Relaxed structures from a DFT study of Cl substituting for Al at the Σ5 (310)[001] symmetric tilt grain boundary in CsCl-type NiAl

They can include metastable forms and reference structures, such as a clean host or a free molecule. Learned potentials proposed many of the starting structures, and made any amorphous part.

A slab (Al83ClNi84, net moment 0.6 μB), relaxed in r2SCAN with the first 24 atoms held:
168
Lattice="8.5913 0 0 0 9.056 0 0 0 38.56" pbc="T T F"
Al 1.433 8.987 15.665
Al 4.297 8.987 15.665
Al 7.16 8.987 15.665
Al 1.433 2.622 16.239
Al 4.297 2.622 16.239
Al 7.16 2.622 16.239
Ni 0.001 7.125 16.329
Ni 2.865 7.125 16.329
Ni 5.728 7.125 16.329
Ni 0.001 0.925 17.533
Ni 2.865 0.925 17.533
Ni 5.728 0.925 17.533
Al 1.433 5.325 17.505
Al 4.297 5.325 17.505
Al 7.16 5.325 17.505
Ni 0.001 7.131 18.692
Ni 2.865 7.131 18.692
Ni 5.728 7.131 18.692
Al 1.433 2.632 18.786
Al 4.297 2.632 18.786
Al 7.16 2.632 18.786
Al 1.433 8.985 19.389
Al 4.297 8.985 19.389
Al 7.16 8.985 19.389
Al 1.434 8.825 6.5
Al 4.298 8.825 6.5
Al 7.162 8.825 6.5
Ni 0.001 4.574 6.643
Ni 2.865 4.574 6.643
Ni 5.729 4.574 6.643
Al 1.434 2.724 7.248
Al 4.298 2.725 7.249
Al 7.161 2.725 7.249
Ni 0.002 7.135 7.399
Ni 2.866 7.135 7.399
Ni 5.73 7.135 7.399
Ni 0.002 0.877 8.125
Ni 2.866 0.877 8.125
Ni 5.73 0.877 8.125
Al 1.434 5.374 8.339
Al 4.298 5.374 8.339
Al 7.161 5.374 8.339
Ni 0.002 3.506 9.208
Ni 2.866 3.506 9.209
Ni 5.73 3.506 9.209
Al 1.434 8.079 9.167
Al 4.298 8.079 9.167
Al 7.162 8.079 9.167
Al 1.434 1.692 10.019
Al 4.298 1.692 10.019
Al 7.162 1.692 10.019
Ni 0.002 6.283 10.15
Ni 2.866 6.283 10.15
Ni 5.729 6.283 10.15
Al 1.434 4.436 10.986
Al 4.298 4.436 10.986
Al 7.162 4.436 10.986
Ni 0.002 8.957 10.995
Ni 2.866 8.957 10.995
Ni 5.73 8.957 10.995
Ni 0.002 2.598 11.844
Ni 2.866 2.598 11.844
Ni 5.73 2.598 11.845
Al 1.434 7.179 11.937
Al 4.297 7.179 11.937
Al 7.161 7.179 11.937
Al 1.433 0.805 12.777
Al 4.297 0.804 12.777
Al 7.161 0.804 12.777
Ni 0.002 5.354 12.795
Ni 2.865 5.354 12.795
Ni 5.729 5.354 12.795
Al 1.434 3.539 13.663
Al 4.297 3.539 13.663
Al 7.161 3.539 13.663
Ni 0.002 8.096 13.777
Ni 2.866 8.096 13.777
Ni 5.729 8.096 13.777
Ni 0.001 1.692 14.533
Ni 2.865 1.693 14.533
Ni 5.729 1.693 14.532
Al 1.433 6.258 14.605
Al 4.297 6.258 14.604
Al 7.161 6.258 14.605
Ni 0.001 4.486 15.505
Ni 2.865 4.486 15.504
Ni 5.729 4.486 15.504
Ni 0.002 4.506 19.5
Ni 2.865 4.506 19.501
Ni 5.729 4.506 19.501
Al 1.433 6.27 20.426
Al 4.297 6.271 20.426
Al 7.161 6.271 20.426
Ni 0.001 1.696 20.486
Ni 2.865 1.697 20.487
Ni 5.729 1.698 20.491
Al 1.433 3.561 21.346
Al 4.297 3.561 21.346
Al 7.161 3.561 21.346
Ni 0.002 8.09 21.272
Ni 2.864 8.091 21.272
Ni 5.729 8.091 21.277
Ni 0.002 5.371 22.233
Ni 2.866 5.371 22.233
Ni 5.729 5.371 22.231
Al 1.433 0.814 22.256
Al 4.295 0.813 22.257
Al 7.163 0.813 22.257
Ni 5.73 2.641 23.149
Al 1.434 7.181 23.129
Al 4.296 7.181 23.13
Al 7.163 7.181 23.129
Ni 0.003 2.645 23.153
Ni 2.865 2.644 23.153
Al 1.434 4.464 24.046
Al 4.298 4.463 24.044
Al 7.161 4.463 24.045
Ni 0.005 8.972 24.061
Ni 2.863 8.972 24.06
Ni 5.73 8.971 24.061
Al 4.295 1.738 24.948
Al 7.165 1.739 24.948
Al 1.434 1.743 24.953
Ni 0.002 6.267 24.958
Ni 2.867 6.267 24.958
Ni 5.729 6.266 24.954
Ni 0.003 3.563 25.85
Ni 2.867 3.563 25.85
Ni 5.73 3.553 25.839
Al 1.435 8.072 25.867
Al 4.296 8.074 25.868
Al 7.164 8.074 25.868
Ni 5.731 0.856 26.749
Ni 0.011 0.869 26.766
Ni 2.858 0.868 26.766
Al 1.435 5.352 26.791
Al 4.302 5.352 26.786
Al 7.158 5.351 26.785
Al 1.435 2.699 27.689
Al 4.293 2.667 27.656
Al 7.168 2.667 27.656
Ni 2.873 7.136 27.671
Ni 5.731 7.146 27.68
Ni 8.589 7.135 27.671
Al 1.435 8.964 28.512
Al 4.288 8.991 28.525
Al 7.173 8.991 28.526
Ni 2.887 4.472 28.616
Ni 5.73 4.458 28.645
Ni 8.574 4.471 28.616
Ni 0.036 1.744 29.427
Ni 2.834 1.743 29.427
Ni 5.73 1.721 29.388
Al 1.435 6.231 29.571
Al 4.306 6.269 29.574
Al 7.155 6.27 29.574
Ni 2.878 8.084 30.226
Ni 8.584 8.084 30.225
Ni 5.73 8.153 30.246
Al 4.274 3.502 30.373
Al 7.188 3.501 30.372
Al 1.435 0.639 31.184
Al 4.267 0.755 31.259
Al 7.195 0.753 31.259
Ni 0.145 2.497 31.861
Ni 2.724 2.498 31.861
Ni 5.732 2.506 31.964
Cl 1.435 3.337 33.408

A slab (Al83ClNi84, net moment 2 μB), relaxed in r2SCAN with the first 24 atoms held:
168
Lattice="8.5913 0 0 0 9.056 0 0 0 38.56" pbc="T T F"
Al 1.433 8.987 15.665
Al 4.297 8.987 15.665
Al 7.16 8.987 15.665
Al 1.433 2.622 16.239
Al 4.297 2.622 16.239
Al 7.16 2.622 16.239
Ni 0.001 7.125 16.329
Ni 2.865 7.125 16.329
Ni 5.728 7.125 16.329
Ni 0.001 0.925 17.533
Ni 2.865 0.925 17.533
Ni 5.728 0.925 17.533
Al 1.433 5.325 17.505
Al 4.297 5.325 17.505
Al 7.16 5.325 17.505
Ni 0.001 7.131 18.692
Ni 2.865 7.131 18.692
Ni 5.728 7.131 18.692
Al 1.433 2.632 18.786
Al 4.297 2.632 18.786
Al 7.16 2.632 18.786
Al 1.433 8.985 19.389
Al 4.297 8.985 19.389
Al 7.16 8.985 19.389
Cl 1.433 4.095 4.941
Al 4.284 8.845 6.53
Al 7.177 8.845 6.53
Ni 5.732 4.482 6.637
Al 1.434 8.876 6.557
Ni 0.106 4.406 6.678
Ni 2.757 4.403 6.68
Al 4.29 2.671 7.299
Al 7.171 2.67 7.3
Ni 0.019 7.156 7.442
Ni 2.85 7.156 7.441
Ni 5.729 7.16 7.427
Ni 2.891 0.857 8.199
Ni 5.73 0.853 8.187
Ni 8.569 0.856 8.2
Al 4.277 5.362 8.272
Al 7.182 5.363 8.274
Al 1.434 5.376 8.368
Ni 0.013 3.51 9.159
Ni 2.856 3.511 9.159
Ni 5.729 3.51 9.204
Al 1.435 8.084 9.198
Al 4.296 8.071 9.19
Al 7.164 8.071 9.19
Al 1.435 1.706 10.002
Al 4.298 1.704 10.044
Al 7.162 1.704 10.044
Ni 5.729 6.25 10.115
Ni 2.874 6.281 10.159
Ni 8.585 6.281 10.159
Al 1.434 4.436 10.978
Al 4.286 4.431 10.964
Al 7.173 4.43 10.964
Ni -0.001 8.966 11.004
Ni 2.87 8.966 11.005
Ni 5.73 8.959 11.011
Ni 0.01 2.609 11.832
Ni 2.859 2.609 11.832
Ni 5.73 2.612 11.853
Al 1.434 7.181 11.939
Al 4.303 7.176 11.934
Al 7.155 7.176 11.934
Al 1.433 0.809 12.777
Al 4.296 0.811 12.784
Al 7.162 0.811 12.784
Ni 5.729 5.342 12.78
Ni -0.001 5.352 12.791
Ni 2.867 5.352 12.792
Al 1.434 3.541 13.662
Al 4.294 3.54 13.662
Al 7.164 3.54 13.662
Ni 0.002 8.096 13.781
Ni 2.865 8.096 13.78
Ni 5.73 8.098 13.775
Ni 0.004 1.693 14.539
Ni 2.862 1.693 14.539
Ni 5.729 1.696 14.539
Al 1.433 6.257 14.602
Al 4.299 6.257 14.6
Al 7.158 6.257 14.6
Ni 0 4.487 15.504
Ni 2.866 4.487 15.504
Ni 5.729 4.485 15.506
Ni 0.002 4.506 19.501
Ni 2.864 4.506 19.501
Ni 5.729 4.507 19.497
Al 1.433 6.271 20.427
Al 4.297 6.27 20.427
Al 7.161 6.27 20.427
Ni 0.001 1.698 20.487
Ni 2.865 1.698 20.487
Ni 5.728 1.698 20.488
Al 1.433 3.562 21.346
Al 4.298 3.563 21.345
Al 7.16 3.563 21.346
Ni 0.001 8.091 21.275
Ni 2.865 8.09 21.275
Ni 5.729 8.091 21.275
Ni 0.002 5.371 22.235
Ni 2.866 5.371 22.235
Ni 5.729 5.371 22.236
Al 1.433 0.814 22.253
Al 4.297 0.814 22.254
Al 7.161 0.814 22.254
Ni 0.002 2.644 23.149
Ni 2.866 2.644 23.149
Ni 5.73 2.645 23.15
Al 1.434 7.18 23.131
Al 4.298 7.18 23.13
Al 7.162 7.18 23.13
Al 1.434 4.463 24.049
Al 4.298 4.463 24.048
Al 7.162 4.463 24.049
Ni 0.003 8.975 24.059
Ni 2.866 8.975 24.059
Ni 5.73 8.975 24.059
Al 1.435 1.743 24.945
Al 4.298 1.742 24.945
Al 7.162 1.742 24.945
Ni 0.003 6.265 24.961
Ni 2.867 6.265 24.961
Ni 5.73 6.265 24.961
Ni 0.003 3.556 25.851
Ni 2.867 3.556 25.851
Ni 5.731 3.556 25.85
Al 1.435 8.072 25.861
Al 4.299 8.072 25.861
Al 7.163 8.072 25.861
Ni 0.003 0.859 26.746
Ni 2.867 0.859 26.746
Ni 5.731 0.858 26.746
Al 1.435 5.347 26.796
Al 4.299 5.347 26.796
Al 7.163 5.347 26.796
Al 1.436 2.677 27.666
Al 4.3 2.676 27.666
Al 7.163 2.677 27.666
Ni 0.004 7.143 27.661
Ni 2.867 7.143 27.661
Ni 5.731 7.143 27.66
Al 1.436 8.982 28.52
Al 4.299 8.982 28.52
Al 7.163 8.982 28.52
Ni 0.004 4.466 28.675
Ni 2.867 4.466 28.676
Ni 5.731 4.466 28.675
Ni 0.004 1.723 29.398
Ni 2.867 1.723 29.398
Ni 5.731 1.723 29.398
Al 1.436 6.288 29.569
Al 4.299 6.288 29.569
Al 7.163 6.288 29.569
Ni 0.004 8.128 30.229
Ni 2.867 8.128 30.229
Ni 5.731 8.128 30.229
Al 1.436 3.506 30.442
Al 4.3 3.506 30.442
Al 7.163 3.506 30.442
Al 1.436 0.706 31.291
Al 4.3 0.706 31.291
Al 7.163 0.706 31.291
Ni 0.004 2.456 32.028
Ni 2.868 2.456 32.028
Ni 5.732 2.456 32.028

A slab (Al83ClNi84, net moment 0.4 μB), relaxed in r2SCAN with the first 24 atoms held:
168
Lattice="8.5913 0 0 0 9.056 0 0 0 38.56" pbc="T T F"
Al 1.433 8.987 15.665
Al 4.297 8.987 15.665
Al 7.16 8.987 15.665
Al 1.433 2.622 16.239
Al 4.297 2.622 16.239
Al 7.16 2.622 16.239
Ni 0.001 7.125 16.329
Ni 2.865 7.125 16.329
Ni 5.728 7.125 16.329
Ni 0.001 0.925 17.533
Ni 2.865 0.925 17.533
Ni 5.728 0.925 17.533
Al 1.433 5.325 17.505
Al 4.297 5.325 17.505
Al 7.16 5.325 17.505
Ni 0.001 7.131 18.692
Ni 2.865 7.131 18.692
Ni 5.728 7.131 18.692
Al 1.433 2.632 18.786
Al 4.297 2.632 18.786
Al 7.16 2.632 18.786
Al 1.433 8.985 19.389
Al 4.297 8.985 19.389
Al 7.16 8.985 19.389
Al 1.434 8.825 6.5
Al 4.298 8.825 6.5
Al 7.162 8.825 6.5
Ni 0.001 4.574 6.643
Ni 2.865 4.574 6.643
Ni 5.729 4.574 6.643
Al 1.434 2.724 7.249
Al 4.297 2.724 7.249
Al 7.161 2.724 7.249
Ni 0.002 7.135 7.399
Ni 2.866 7.135 7.399
Ni 5.73 7.135 7.399
Ni 0.002 0.877 8.125
Ni 2.866 0.877 8.125
Ni 5.73 0.877 8.125
Al 1.434 5.374 8.339
Al 4.298 5.374 8.339
Al 7.161 5.374 8.339
Ni 0.002 3.506 9.209
Ni 2.866 3.506 9.209
Ni 5.729 3.506 9.209
Al 1.434 8.079 9.167
Al 4.298 8.079 9.167
Al 7.162 8.079 9.167
Al 1.434 1.692 10.019
Al 4.298 1.692 10.019
Al 7.162 1.692 10.019
Ni 0.002 6.283 10.15
Ni 2.865 6.283 10.15
Ni 5.729 6.283 10.15
Al 1.434 4.436 10.986
Al 4.298 4.436 10.986
Al 7.161 4.436 10.986
Ni 0.002 8.957 10.995
Ni 2.866 8.957 10.995
Ni 5.729 8.957 10.995
Ni 0.002 2.598 11.845
Ni 2.866 2.598 11.845
Ni 5.73 2.598 11.845
Al 1.434 7.179 11.937
Al 4.297 7.179 11.937
Al 7.161 7.179 11.937
Al 1.433 0.805 12.777
Al 4.297 0.804 12.777
Al 7.161 0.804 12.777
Ni 0.002 5.354 12.795
Ni 2.865 5.354 12.795
Ni 5.729 5.354 12.796
Al 1.434 3.539 13.664
Al 4.297 3.539 13.663
Al 7.161 3.539 13.663
Ni 0.002 8.096 13.777
Ni 2.866 8.096 13.777
Ni 5.729 8.096 13.777
Ni 0.001 1.693 14.533
Ni 2.865 1.693 14.533
Ni 5.729 1.693 14.533
Al 1.433 6.258 14.605
Al 4.297 6.258 14.604
Al 7.161 6.258 14.605
Ni 0.001 4.486 15.505
Ni 2.865 4.486 15.505
Ni 5.729 4.486 15.503
Ni 0.002 4.506 19.5
Ni 2.865 4.506 19.5
Ni 5.729 4.507 19.5
Al 1.433 6.27 20.427
Al 4.297 6.27 20.427
Al 7.161 6.27 20.427
Ni 0.001 1.698 20.487
Ni 2.865 1.698 20.488
Ni 5.729 1.699 20.491
Al 1.434 3.562 21.345
Al 4.297 3.562 21.345
Al 7.162 3.562 21.345
Ni 0.002 8.09 21.272
Ni 2.864 8.09 21.272
Ni 5.729 8.091 21.277
Ni 0.003 5.371 22.237
Ni 2.866 5.371 22.237
Ni 5.729 5.369 22.231
Al 1.433 0.813 22.256
Al 4.294 0.812 22.255
Al 7.164 0.812 22.254
Ni 0.004 2.643 23.148
Ni 2.865 2.643 23.148
Ni 5.73 2.639 23.145
Al 1.434 7.182 23.129
Al 4.298 7.181 23.129
Al 7.161 7.181 23.129
Al 4.3 4.461 24.046
Al 7.16 4.461 24.046
Al 1.435 4.46 24.05
Ni 0.005 8.973 24.061
Ni 2.864 8.973 24.061
Ni 5.73 8.977 24.057
Al 4.292 1.741 24.947
Al 7.168 1.742 24.947
Al 1.435 1.743 24.953
Ni 0.001 6.264 24.952
Ni 2.868 6.264 24.953
Ni 5.73 6.264 24.958
Ni 5.73 3.55 25.84
Ni 2.872 3.562 25.854
Ni 8.589 3.561 25.854
Al 1.435 8.075 25.866
Al 4.303 8.073 25.861
Al 7.158 8.073 25.861
Ni 5.731 0.87 26.735
Ni 0.003 0.861 26.769
Ni 2.867 0.86 26.769
Al 4.312 5.348 26.795
Al 7.149 5.348 26.795
Al 1.435 5.351 26.789
Ni 2.873 7.142 27.647
Ni 8.59 7.142 27.646
Al 1.435 2.673 27.657
Al 4.293 2.678 27.671
Al 7.169 2.679 27.671
Ni 5.731 7.138 27.685
Al 1.436 8.981 28.543
Al 4.301 8.982 28.509
Al 7.161 8.982 28.509
Ni 2.889 4.49 28.656
Ni 5.731 4.453 28.73
Ni 8.573 4.491 28.656
Ni 0.014 1.708 29.435
Ni 2.857 1.708 29.435
Ni 5.731 1.733 29.374
Al 1.436 6.312 29.553
Al 4.285 6.297 29.586
Al 7.177 6.296 29.586
Ni 5.731 8.125 30.228
Ni 2.896 8.152 30.225
Ni 8.566 8.152 30.224
Al 1.436 3.507 30.309
Al 4.275 3.469 30.46
Al 7.187 3.47 30.46
Al 4.324 0.723 31.244
Al 7.14 0.722 31.243
Ni 0.156 2.324 31.895
Ni 2.713 2.322 31.895
Ni 5.733 2.44 32.043
Cl 1.435 2.394 33.659

A slab (Al83ClNi84, net moment 1.6 μB), relaxed in r2SCAN with the first 24 atoms held:
168
Lattice="8.5913 0 0 0 9.056 0 0 0 38.56" pbc="T T F"
Al 1.433 8.987 15.665
Al 4.297 8.987 15.665
Al 7.16 8.987 15.665
Al 1.433 2.622 16.239
Al 4.297 2.622 16.239
Al 7.16 2.622 16.239
Ni 0.001 7.125 16.329
Ni 2.865 7.125 16.329
Ni 5.728 7.125 16.329
Ni 0.001 0.925 17.533
Ni 2.865 0.925 17.533
Ni 5.728 0.925 17.533
Al 1.433 5.325 17.505
Al 4.297 5.325 17.505
Al 7.16 5.325 17.505
Ni 0.001 7.131 18.692
Ni 2.865 7.131 18.692
Ni 5.728 7.131 18.692
Al 1.433 2.632 18.786
Al 4.297 2.632 18.786
Al 7.16 2.632 18.786
Al 1.433 8.985 19.389
Al 4.297 8.985 19.389
Al 7.16 8.985 19.389
Cl 1.435 4.817 4.853
Ni 0.133 4.445 6.613
Ni 2.736 4.446 6.614
Ni 5.729 4.513 6.628
Al 4.321 8.862 6.558
Al 7.138 8.862 6.558
Al 1.434 2.566 7.345
Al 4.299 2.675 7.258
Al 7.16 2.675 7.259
Ni 5.73 7.136 7.414
Ni 2.914 7.178 7.481
Ni 8.546 7.179 7.481
Ni 2.892 0.828 8.187
Ni 8.567 0.827 8.188
Ni 5.729 0.874 8.228
Al 4.271 5.362 8.27
Al 7.189 5.362 8.27
Al 1.434 5.403 8.361
Ni 0.004 3.515 9.149
Al 1.435 8.102 9.124
Ni 2.863 3.515 9.15
Ni 5.73 3.507 9.185
Al 4.317 8.066 9.206
Al 7.143 8.066 9.206
Al 1.435 1.697 10.032
Al 4.291 1.706 10.038
Al 7.169 1.707 10.039
Ni 5.73 6.25 10.118
Ni 2.871 6.288 10.154
Ni 8.588 6.288 10.155
Al 1.434 4.438 10.975
Al 4.294 4.436 10.967
Al 7.165 4.435 10.967
Ni 0.006 8.962 10.983
Ni 2.862 8.962 10.983
Ni 5.729 8.972 11.027
Ni 0.005 2.613 11.833
Ni 2.863 2.613 11.833
Ni 5.729 2.608 11.856
Al 1.434 7.184 11.932
Al 4.304 7.177 11.935
Al 7.154 7.178 11.935
Al 1.433 0.811 12.776
Al 4.286 0.811 12.782
Al 7.172 0.811 12.782
Ni 5.729 5.345 12.784
Ni 0.001 5.355 12.787
Ni 2.865 5.355 12.788
Al 1.434 3.541 13.661
Al 4.293 3.541 13.663
Al 7.166 3.541 13.663
Ni 0.004 8.096 13.779
Ni 2.863 8.096 13.779
Ni 5.729 8.102 13.772
Ni 0.004 1.689 14.544
Ni 2.862 1.689 14.544
Ni 5.729 1.695 14.537
Al 1.433 6.257 14.601
Al 4.298 6.258 14.599
Al 7.16 6.258 14.6
Ni 0.001 4.486 15.507
Ni 2.866 4.487 15.507
Ni 5.729 4.485 15.503
Ni 0.002 4.506 19.5
Ni 2.865 4.506 19.501
Ni 5.729 4.507 19.497
Al 1.433 6.271 20.427
Al 4.297 6.27 20.427
Al 7.161 6.27 20.427
Ni 0.001 1.699 20.487
Ni 2.865 1.699 20.487
Ni 5.729 1.698 20.488
Al 1.434 3.562 21.347
Al 4.297 3.563 21.346
Al 7.161 3.563 21.346
Ni 0.002 8.091 21.276
Ni 2.865 8.091 21.276
Ni 5.729 8.09 21.274
Ni 0.002 5.371 22.235
Ni 2.865 5.371 22.235
Ni 5.73 5.371 22.235
Al 1.433 0.815 22.254
Al 4.297 0.814 22.254
Al 7.161 0.814 22.254
Ni 5.73 2.644 23.148
Al 1.434 7.18 23.131
Al 4.298 7.181 23.13
Al 7.162 7.181 23.13
Ni 0.002 2.645 23.15
Ni 2.866 2.645 23.15
Al 1.434 4.463 24.049
Al 4.298 4.463 24.048
Al 7.162 4.463 24.048
Ni 0.003 8.975 24.059
Ni 2.866 8.975 24.059
Ni 5.73 8.975 24.059
Al 1.435 1.743 24.945
Al 4.299 1.743 24.945
Al 7.162 1.743 24.945
Ni 0.003 6.265 24.961
Ni 2.867 6.265 24.961
Ni 5.731 6.265 24.962
Ni 0.003 3.556 25.851
Ni 2.867 3.556 25.851
Ni 5.731 3.556 25.851
Al 1.435 8.072 25.861
Al 4.299 8.072 25.861
Al 7.163 8.072 25.861
Ni 0.003 0.859 26.746
Ni 2.867 0.859 26.746
Ni 5.731 0.859 26.747
Al 1.435 5.347 26.796
Al 4.299 5.347 26.796
Al 7.163 5.347 26.796
Al 1.436 2.677 27.666
Al 4.3 2.677 27.666
Al 7.163 2.677 27.666
Ni 0.004 7.143 27.661
Ni 2.868 7.143 27.661
Ni 5.731 7.143 27.66
Al 1.436 8.982 28.519
Al 4.299 8.982 28.52
Al 7.163 8.982 28.52
Ni 0.004 4.466 28.675
Ni 2.868 4.466 28.675
Ni 5.731 4.467 28.676
Ni 0.004 1.724 29.398
Ni 2.868 1.724 29.398
Ni 5.731 1.724 29.398
Al 1.436 6.288 29.569
Al 4.3 6.288 29.569
Al 7.163 6.288 29.569
Ni 0.004 8.128 30.229
Ni 2.867 8.128 30.229
Ni 5.731 8.128 30.229
Al 1.436 3.506 30.442
Al 4.3 3.506 30.442
Al 7.163 3.506 30.442
Al 1.436 0.706 31.291
Al 4.3 0.706 31.291
Al 7.164 0.706 31.291
Ni 0.004 2.457 32.028
Ni 2.868 2.457 32.028
Ni 5.732 2.456 32.028
